Relaxed structures: Pm-3n Nb3Ge(100) on Fm-3m TaN(100)

2 cells of Nb3Ge(100) on 5 of TaN(100), with [01-1] along [01-3]; the film is strained by −4.4% and −4.4% in the plane and +3.5% along its normal. The learned potential PET-MAD placed the film on the substrate, for up to three pairs of terminations. DFT then relaxed up to 6 Å on each side of the interface, with the rest of the substrate held and the rest of the film rigid, and the same atoms of each slab alone.

The interface (10 Ge, 30 N, 30 Nb and 30 Ta atoms), relaxed in r2SCAN+rVV10:
100
Lattice="3.1032 6.2063 0 -6.2063 3.1032 0 0 0 38.4" pbc="T T F"
N -3.381 3.003 6.644
N -0.277 3.003 6.644
N -3.381 6.106 6.644
N -0.277 6.106 6.644
N 2.826 6.106 6.644
Ta -1.831 1.448 7.005
Ta -4.934 4.551 7.005
Ta -1.831 4.551 7.005
Ta 1.272 4.551 7.005
Ta -1.831 7.654 7.005
Ta -3.341 3.025 8.93
Ta -0.238 3.025 8.93
Ta -3.341 6.128 8.93
Ta -0.238 6.128 8.93
Ta 2.865 6.128 8.93
N -1.789 1.476 9.181
N -4.892 4.58 9.181
N -1.789 4.58 9.181
N 1.314 4.58 9.181
N -1.789 7.683 9.181
N -3.404 3.011 11.185
N -0.301 3.011 11.185
N -3.404 6.114 11.185
N -0.301 6.114 11.185
N 2.802 6.114 11.185
Ta -1.844 1.462 11.396
Ta -4.947 4.565 11.396
Ta -1.844 4.565 11.396
Ta 1.259 4.565 11.396
Ta -1.844 7.668 11.396
Ta -3.022 3.073 13.408
Ta 0.019 3.094 13.389
Ta -3.051 6.183 13.361
Ta 0.054 6.194 13.361
Ta -3.043 9.277 13.359
N -4.612 4.632 13.6
N 1.573 4.633 13.69
N -1.522 4.658 13.743
N -1.513 7.725 13.711
N -1.517 1.498 13.763
N -3.268 6.119 15.615
N -3.025 9.194 15.625
N -3.138 3.025 15.67
N -0.013 3.204 15.654
Ta -4.835 4.607 15.735
Ta -1.47 1.491 15.935
Ta -1.627 4.704 15.91
Ta 1.627 4.698 15.873
N 0.056 6.176 15.863
Ta -1.623 7.53 15.876
N -4.622 4.644 17.838
Ta -0.032 0.034 17.885
Ta -0.053 2.962 17.862
Ta -3.028 3.199 17.865
Ta -3.034 6.16 17.88
N 1.516 4.597 17.981
N -1.498 7.815 17.963
N -1.576 1.493 18.208
N -1.507 4.657 18.192
Ta -0.014 6.194 18.249
Nb 1.291 4.13 20.012
Nb -1.301 8.266 20.009
Nb -1.297 1.847 20.322
Nb -1.821 4.332 20.317
Ge -4.652 4.642 21.333
Ge -0.004 6.193 21.333
Nb 2.704 5.877 21.635
Nb -2.711 6.518 21.619
Nb -3.757 2.35 22.613
Nb 0.657 3.828 22.616
Nb 0.412 1.155 24.007
Nb -3.514 5.018 24.011
Nb -1.145 5.808 24.001
Nb 1.144 6.572 24.006
Ge -3.105 7.741 24.124
Ge -1.552 3.087 24.2
Nb -3.864 2.315 25.31
Nb 0.759 3.857 25.312
Nb -1.171 1.935 26.698
Nb -1.934 4.238 26.698
Ge -4.656 4.636 26.696
Nb 2.72 5.79 26.698
Ge -0.001 6.188 26.696
Nb -2.722 6.59 26.698
Nb -3.879 2.31 28.043
Nb 0.776 3.862 28.043
Nb 0.397 1.148 29.321
Ge -1.553 3.083 29.29
Nb -3.5 5.021 29.326
Nb -1.155 5.802 29.321
Nb 1.155 6.572 29.326
Ge -3.104 7.737 29.29
Nb -3.878 2.31 30.757
Nb 0.777 3.862 30.757
Ge -4.656 4.636 31.823
Ge -0.001 6.188 31.823
Nb -1.181 1.965 31.871
Nb -1.93 4.211 31.86
Nb 2.725 5.762 31.86
Nb -2.733 6.62 31.871

The strained slab of Pm-3n Nb3Ge(100) alone (10 Ge and 30 Nb atoms), relaxed in r2SCAN+rVV10:
40
Lattice="3.1032 6.2063 0 -6.2063 3.1032 0 0 0 25.6" pbc="T T F"
Nb -4.072 2.277 6.919
Nb 0.589 3.828 6.919
Ge -4.844 4.604 8.145
Ge -0.19 6.155 8.139
Nb -1.374 1.95 8.19
Nb -2.109 4.155 8.19
Nb 2.546 5.707 8.191
Nb -2.926 6.604 8.19
Nb -4.069 2.276 9.459
Nb 0.584 3.828 9.459
Nb 0.194 1.112 10.817
Nb -3.677 4.993 10.817
Nb -1.357 5.767 10.817
Nb 0.977 6.544 10.817
Ge -1.742 3.052 10.866
Ge -3.293 7.707 10.864
Nb -4.068 2.276 12.112
Nb 0.587 3.828 12.112
Nb -1.36 1.901 13.484
Nb -2.124 4.204 13.484
Ge -4.845 4.602 13.482
Nb 2.531 5.756 13.484
Ge -0.191 6.154 13.482
Nb -2.911 6.556 13.484
Nb -4.068 2.276 14.829
Nb 0.587 3.828 14.829
Nb 0.208 1.114 16.107
Ge -1.742 3.049 16.076
Nb -3.689 4.987 16.111
Nb -1.344 5.768 16.107
Nb 0.965 6.538 16.111
Ge -3.293 7.703 16.076
Nb -4.067 2.276 17.543
Nb 0.588 3.828 17.543
Nb -2.119 4.177 18.646
Ge -4.845 4.602 18.609
Nb 2.535 5.728 18.646
Ge -0.19 6.154 18.609
Nb -1.37 1.931 18.657
Nb -2.922 6.586 18.657

The interface (10 Ge, 30 N, 30 Nb and 30 Ta atoms), relaxed in r2SCAN+rVV10:
100
Lattice="3.1032 6.2063 0 -6.2063 3.1032 0 0 0 40.32" pbc="T T F"
N -3.381 3.003 7.323
N -0.277 3.003 7.323
N -3.381 6.106 7.323
N -0.277 6.106 7.323
N 2.826 6.106 7.323
Ta -1.831 1.448 7.684
Ta -4.934 4.551 7.684
Ta -1.831 4.551 7.684
Ta 1.272 4.551 7.684
Ta -1.831 7.654 7.684
Ta -3.341 3.025 9.61
Ta -0.238 3.025 9.61
Ta -3.341 6.128 9.61
Ta -0.238 6.128 9.61
Ta 2.865 6.128 9.61
N -1.789 1.476 9.861
N -4.892 4.58 9.861
N -1.789 4.58 9.861
N 1.314 4.58 9.861
N -1.789 7.683 9.861
N -3.404 3.011 11.864
N -0.301 3.011 11.864
N -3.404 6.114 11.864
N -0.301 6.114 11.864
N 2.802 6.114 11.864
Ta -1.844 1.462 12.076
Ta -4.947 4.565 12.076
Ta -1.844 4.565 12.076
Ta 1.259 4.565 12.076
Ta -1.844 7.668 12.076
Ta -3.04 6.236 14.035
Ta 0.051 6.231 14.044
Ta 0.047 3.144 14.101
Ta -6.151 3.176 14.071
Ta -3.06 3.167 14.056
N 1.602 4.696 14.344
N -1.525 7.807 14.338
N -1.542 1.598 14.37
N -4.618 4.692 14.448
N -1.54 4.67 14.458
N -6.176 3.128 16.336
N -0.105 6.15 16.263
N -3.182 6.277 16.29
N -0.013 3.11 16.358
N -3.131 3.062 16.462
Ta 1.438 4.703 16.516
Ta -1.594 7.645 16.52
Ta -1.597 1.434 16.552
Ta -4.567 4.716 16.672
Ta -1.693 4.681 16.664
Ta 0.097 6.262 18.549
N -1.37 1.64 18.586
N 1.469 4.545 18.616
Ta -3.128 6.236 18.611
N -1.604 7.85 18.59
Ta -3.063 3.03 18.837
N -1.43 4.63 18.819
N -4.733 4.665 18.815
Ta 3.043 6.209 19.116
Ta -0.043 3.08 19.475
Nb -4.184 4.57 21.008
Nb -1.624 5.209 20.983
Ge -2.11 2.597 21.429
Nb 0.643 6.083 21.412
Ge -3.569 7.22 21.39
Nb -0.199 0.627 21.663
Nb 0.249 3.392 22.387
Nb -1.292 7.992 22.392
Nb -2.489 3.751 23.869
Nb -3.263 6.074 23.895
Nb -1.755 1.441 23.983
Nb 2.148 5.262 23.962
Ge -0.567 5.686 23.951
Ge -5.186 4.139 24.067
Nb 0.201 3.366 25.174
Nb -1.344 8.002 25.181
Nb -0.166 0.65 26.573
Ge -2.117 2.583 26.574
Nb -4.07 4.515 26.575
Nb -1.718 5.304 26.573
Nb 0.585 6.067 26.575
Ge -3.668 7.237 26.574
Nb 0.212 3.359 27.913
Nb -1.34 8.013 27.913
Nb -1.735 1.428 29.23
Nb -2.503 3.738 29.23
Ge -5.222 4.133 29.184
Nb 2.152 5.29 29.23
Ge -0.568 5.685 29.184
Nb -3.286 6.082 29.23
Nb 0.21 3.359 30.608
Nb -1.342 8.013 30.608
Nb -0.136 0.661 31.832
Ge -2.122 2.586 31.811
Nb -4.105 4.51 31.848
Nb -1.687 5.316 31.832
Nb 0.55 6.061 31.848
Ge -3.673 7.241 31.811
Nb 0.207 3.363 33.105
Nb -1.345 8.018 33.105

The strained slab of Pm-3n Nb3Ge(100) alone (10 Ge and 30 Nb atoms), relaxed in r2SCAN+rVV10:
40
Lattice="3.1032 6.2063 0 -6.2063 3.1032 0 0 0 25.6" pbc="T T F"
Nb -0.431 0.295 6.933
Ge -2.415 2.219 6.891
Nb -4.399 4.144 6.935
Nb -1.983 4.95 6.933
Nb 0.256 5.695 6.935
Ge -3.967 6.874 6.891
Nb -0.088 2.995 7.982
Nb -1.64 7.65 7.982
Nb -2.034 1.075 9.479
Nb -2.796 3.364 9.479
Ge -5.518 3.771 9.508
Nb 1.858 4.915 9.479
Ge -0.863 5.322 9.508
Nb -3.585 5.73 9.479
Nb -0.088 2.995 10.776
Nb -1.639 7.649 10.776
Nb -0.464 0.286 12.118
Ge -2.414 2.219 12.119
Nb -4.367 4.152 12.12
Nb -2.015 4.941 12.118
Nb 0.287 5.704 12.12
Ge -3.966 6.874 12.119
Nb -0.086 2.995 13.459
Nb -1.637 7.65 13.459
Ge -5.52 3.77 14.729
Ge -0.865 5.321 14.729
Nb -2.032 1.064 14.775
Nb -2.8 3.375 14.775
Nb 1.854 4.926 14.775
Nb -3.584 5.719 14.775
Nb -0.088 2.995 16.153
Nb -1.639 7.65 16.153
Nb -0.433 0.298 17.377
Ge -2.419 2.222 17.356
Nb -4.403 4.146 17.393
Nb -1.985 4.953 17.377
Nb 0.252 5.698 17.393
Ge -3.971 6.877 17.356
Nb -0.091 2.999 18.65
Nb -1.642 7.654 18.65
